Relaxed surfaces of In13Cd2Ni6Ag3 (Amm2)

Miller indices refer to the conventional cell with roughly a = 4.4 Å, b = 4.4 Å, c = 49.0 Å. A slab's termination, or an adsorbate's site, needn't be the most stable one. Unless it was free, the lattice is the bulk crystal's, which may come from another functional.

A (001) slab (6 Ag, 4 Cd, 26 In and 12 Ni atoms), relaxed in RPBE with the first 24 atoms held:
48
Lattice="6.3267 0 0 0.0362 6.3266 0 0 0 37.4238" pbc="T T F"
In 3.6 0.434 6.031
In 5.908 2.729 6.031
In 2.751 3.597 6.029
In 0.467 5.893 6.029
Ni 1.591 1.582 7.398
Ni 4.772 4.745 7.398
In 6.297 0.03 9.09
In 3.211 3.133 9.09
In 0.048 3.193 9.095
In 3.17 6.297 9.095
Ni 4.754 1.582 10.676
Ni 1.609 4.745 10.676
In 0 0 12.262
In 3.163 0 12.257
In 0.018 3.163 12.257
In 3.181 3.163 12.262
Ni 1.591 1.582 13.837
Ni 4.772 4.745 13.837
In 0 0 15.404
In 3.163 0 15.42
In 0.018 3.163 15.42
In 3.181 3.163 15.404
Ni 4.754 1.582 16.982
Ni 1.609 4.745 16.982
In 3.164 0.001 18.57
In 3.181 3.164 18.562
In 6.344 3.163 18.57
In 0.037 6.326 18.562
Ni 1.591 1.582 20.142
Ni 4.772 4.745 20.142
In 3.181 3.164 21.703
In 0.037 6.326 21.703
In 3.164 0.001 21.754
In 0.018 3.163 21.754
Ni 4.754 1.582 23.287
Ni 1.609 4.745 23.287
In 0 0 24.807
In 3.181 3.163 24.807
Cd 3.164 0 24.867
Cd 0.018 3.163 24.867
Ag 1.591 1.582 26.916
Ag 4.754 1.582 26.894
Ag 1.609 4.745 26.893
Ag 4.772 4.745 26.916
Ag 3.163 0 28.803
Ag 0.018 3.164 28.803
Cd 0 0 28.908
Cd 3.181 3.163 28.908

A (001) slab with C added as an adsorbate (6 Ag, 1 C, 4 Cd, 26 In and 12 Ni atoms), relaxed in RPBE with the first 24 atoms held:
49
Lattice="6.3267 0 0 0.0362 6.3266 0 0 0 37.4238" pbc="T T F"
Cd 0 0 6.015
Cd 3.181 3.164 6.015
Ag 3.163 0 6.13
Ag 0.018 3.163 6.13
Ag 1.591 1.582 8.016
Ag 4.754 1.582 8.043
Ag 1.609 4.745 8.043
Ag 4.772 4.745 8.016
In 0 0 10.14
Cd 3.163 0 10.052
Cd 0.018 3.163 10.052
In 3.181 3.163 10.14
Ni 4.754 1.582 11.626
Ni 1.609 4.745 11.626
In 0 0 13.245
In 3.163 0 13.16
In 0.018 3.163 13.16
In 3.181 3.163 13.245
Ni 1.591 1.582 14.789
Ni 4.772 4.745 14.789
In 0 0 16.363
In 3.163 0 16.356
In 0.018 3.163 16.356
In 3.181 3.163 16.363
Ni 4.754 1.582 17.938
Ni 1.609 4.745 17.938
In 0.002 0.002 19.516
In 3.159 0.004 19.503
In 0.022 3.16 19.503
In 3.18 3.161 19.516
Ni 1.591 1.582 21.136
Ni 4.772 4.745 21.064
In 3.192 3.172 22.661
In 6.335 3.175 22.664
In 3.209 6.315 22.664
In 6.352 6.317 22.661
Ni 4.754 1.582 24.251
Ni 1.609 4.745 24.251
In 3.218 3.185 25.818
In 6.32 3.203 25.811
In 3.225 6.286 25.811
In 6.327 6.305 25.818
Ni 1.591 1.582 27.185
Ni 4.772 4.745 27.602
In 3.649 0.446 29.037
C 1.591 1.582 29.045
In 5.86 2.718 29.037
In 2.738 3.644 29.036
In 0.48 5.846 29.036

A (001) slab with C added as an adsorbate (6 Ag, 1 C, 4 Cd, 26 In and 12 Ni atoms), relaxed in RPBE with the first 24 atoms held:
49
Lattice="6.3267 0 0 0.0362 6.3266 0 0 0 37.4238" pbc="T T F"
In 3.6 0.434 6.031
In 5.908 2.729 6.031
In 2.751 3.597 6.029
In 0.467 5.893 6.029
Ni 1.591 1.582 7.398
Ni 4.772 4.745 7.398
In 6.297 0.03 9.09
In 3.211 3.133 9.09
In 0.048 3.193 9.095
In 3.17 6.297 9.095
Ni 4.754 1.582 10.676
Ni 1.609 4.745 10.676
In 0 0 12.262
In 3.163 0 12.257
In 0.018 3.163 12.257
In 3.181 3.163 12.262
Ni 1.591 1.582 13.837
Ni 4.772 4.745 13.837
In 0 0 15.404
In 3.163 0 15.42
In 0.018 3.163 15.42
In 3.181 3.163 15.404
Ni 4.754 1.582 16.982
Ni 1.609 4.745 16.982
In 3.179 3.166 18.545
In 0.039 6.324 18.545
In 0.019 3.165 18.565
In 3.198 6.325 18.565
Ni 1.591 1.582 20.119
Ni 4.772 4.745 20.119
In 0.039 3.184 21.729
In 3.169 3.176 21.659
In 0.049 6.314 21.659
In 3.179 6.306 21.729
Ni 4.754 1.582 23.175
Ni 1.609 4.745 23.374
Cd 3.203 0.039 24.805
In 6.287 0.04 24.758
In 3.222 3.123 24.758
Cd 6.305 3.124 24.805
Ag 1.609 4.745 26.653
Ag 1.591 1.582 26.835
Ag 4.772 4.745 26.835
Ag 4.754 1.582 27.019
Ag 0.036 3.181 28.805
Ag 3.182 6.309 28.805
Cd 6.293 0.034 28.969
Cd 3.215 3.13 28.969
C 1.609 4.745 28.979

A (001) slab (6 Ag, 4 Cd, 26 In and 12 Ni atoms), relaxed in RPBE with the first 24 atoms held:
48
Lattice="6.3267 0 0 0.0362 6.3266 0 0 0 37.4238" pbc="T T F"
Cd 0 0 6.015
Cd 3.181 3.164 6.015
Ag 3.163 0 6.13
Ag 0.018 3.163 6.13
Ag 1.591 1.582 8.016
Ag 4.754 1.582 8.043
Ag 1.609 4.745 8.043
Ag 4.772 4.745 8.016
In 0 0 10.14
Cd 3.163 0 10.052
Cd 0.018 3.163 10.052
In 3.181 3.163 10.14
Ni 4.754 1.582 11.626
Ni 1.609 4.745 11.626
In 0 0 13.245
In 3.163 0 13.16
In 0.018 3.163 13.16
In 3.181 3.163 13.245
Ni 1.591 1.582 14.789
Ni 4.772 4.745 14.789
In 0 0 16.363
In 3.163 0 16.356
In 0.018 3.163 16.356
In 3.181 3.163 16.363
Ni 4.754 1.582 17.935
Ni 1.609 4.745 17.934
In 3.164 0.001 19.5
In 3.18 3.164 19.513
In 6.344 3.162 19.5
In 0.037 6.326 19.513
Ni 1.591 1.582 21.079
Ni 4.772 4.745 21.079
In 6.323 0.003 22.652
In 0.022 3.167 22.659
In 3.185 3.16 22.652
In 3.196 6.323 22.659
Ni 4.754 1.582 24.225
Ni 1.609 4.745 24.226
In 6.295 0.032 25.804
In 3.213 3.131 25.804
In 0.051 3.196 25.8
In 3.167 6.294 25.8
Ni 1.591 1.582 27.506
Ni 4.772 4.745 27.51
In 3.608 0.441 28.857
In 5.901 2.722 28.857
In 2.744 3.603 28.853
In 0.474 5.886 28.853

A (001) slab with CH3 added as an adsorbate (6 Ag, 1 C, 4 Cd, 3 H, 26 In and 12 Ni atoms), relaxed in RPBE with the first 24 atoms held:
52
Lattice="6.3267 0 0 0.0362 6.3266 0 0 0 37.4238" pbc="T T F"
Cd 0 0 6.015
Cd 3.181 3.164 6.015
Ag 3.163 0 6.13
Ag 0.018 3.163 6.13
Ag 1.591 1.582 8.016
Ag 4.754 1.582 8.043
Ag 1.609 4.745 8.043
Ag 4.772 4.745 8.016
In 0 0 10.14
Cd 3.163 0 10.052
Cd 0.018 3.163 10.052
In 3.181 3.163 10.14
Ni 4.754 1.582 11.626
Ni 1.609 4.745 11.626
In 0 0 13.245
In 3.163 0 13.16
In 0.018 3.163 13.16
In 3.181 3.163 13.245
Ni 1.591 1.582 14.789
Ni 4.772 4.745 14.789
In 0 0 16.363
In 3.163 0 16.356
In 0.018 3.163 16.356
In 3.181 3.163 16.363
Ni 4.753 1.581 17.934
Ni 1.608 4.744 17.933
In 3.178 3.16 19.513
In 6.342 3.16 19.501
In 3.197 6.324 19.492
In 6.359 6.323 19.513
Ni 1.588 1.573 21.072
Ni 4.763 4.743 21.072
In 3.172 3.159 22.641
In 6.358 6.317 22.641
In 6.331 3.149 22.659
In 3.194 6.321 22.657
Ni 4.752 1.581 24.221
Ni 1.593 4.73 24.224
In 3.185 0.023 25.799
In 3.14 3.177 25.756
In 0.048 6.286 25.756
In 6.319 3.138 25.864
Ni 1.501 1.562 27.496
Ni 4.751 4.656 27.495
In 5.806 0.327 28.764
In 3.51 2.637 28.763
In 2.628 5.757 28.761
In 0.249 3.391 29.167
C 0.279 3.424 31.415
H 1.155 3.999 31.742
H 0.345 2.401 31.804
H 5.692 3.904 31.787

A (001) slab with CH3 added as an adsorbate (6 Ag, 1 C, 4 Cd, 3 H, 26 In and 12 Ni atoms), relaxed in RPBE with the first 24 atoms held:
52
Lattice="6.3267 0 0 0.0362 6.3266 0 0 0 37.4238" pbc="T T F"
In 3.6 0.434 6.031
In 5.908 2.729 6.031
In 2.751 3.597 6.029
In 0.467 5.893 6.029
Ni 1.591 1.582 7.398
Ni 4.772 4.745 7.398
In 6.297 0.03 9.09
In 3.211 3.133 9.09
In 0.048 3.193 9.095
In 3.17 6.297 9.095
Ni 4.754 1.582 10.676
Ni 1.609 4.745 10.676
In 0 0 12.262
In 3.163 0 12.257
In 0.018 3.163 12.257
In 3.181 3.163 12.262
Ni 1.591 1.582 13.837
Ni 4.772 4.745 13.837
In 0 0 15.404
In 3.163 0 15.42
In 0.018 3.163 15.42
In 3.181 3.163 15.404
Ni 4.754 1.582 16.982
Ni 1.609 4.745 16.982
In 3.181 3.164 18.547
In 3.165 0.001 18.565
In 6.344 3.162 18.565
In 0.037 6.325 18.555
Ni 1.588 1.578 20.132
Ni 4.775 4.747 20.131
In 3.182 3.163 21.648
In 0 0 21.692
In 3.164 0 21.734
In 0.018 3.163 21.734
Ni 4.762 1.573 23.272
Ni 1.602 4.752 23.271
In 3.182 3.163 24.719
Cd 0.02 3.162 24.823
In 0.037 6.325 24.824
Cd 3.201 6.325 24.823
Ag 1.646 1.634 26.891
Ag 4.689 1.646 26.883
Ag 1.675 4.678 26.883
Ag 4.72 4.69 26.892
Ag 0.019 3.162 28.718
Ag 3.199 6.324 28.719
Cd 0.038 6.325 28.785
Cd 3.185 3.157 29.171
C 3.175 3.18 31.398
H 3.555 4.147 31.749
H 3.817 2.371 31.767
H 2.148 3.031 31.754
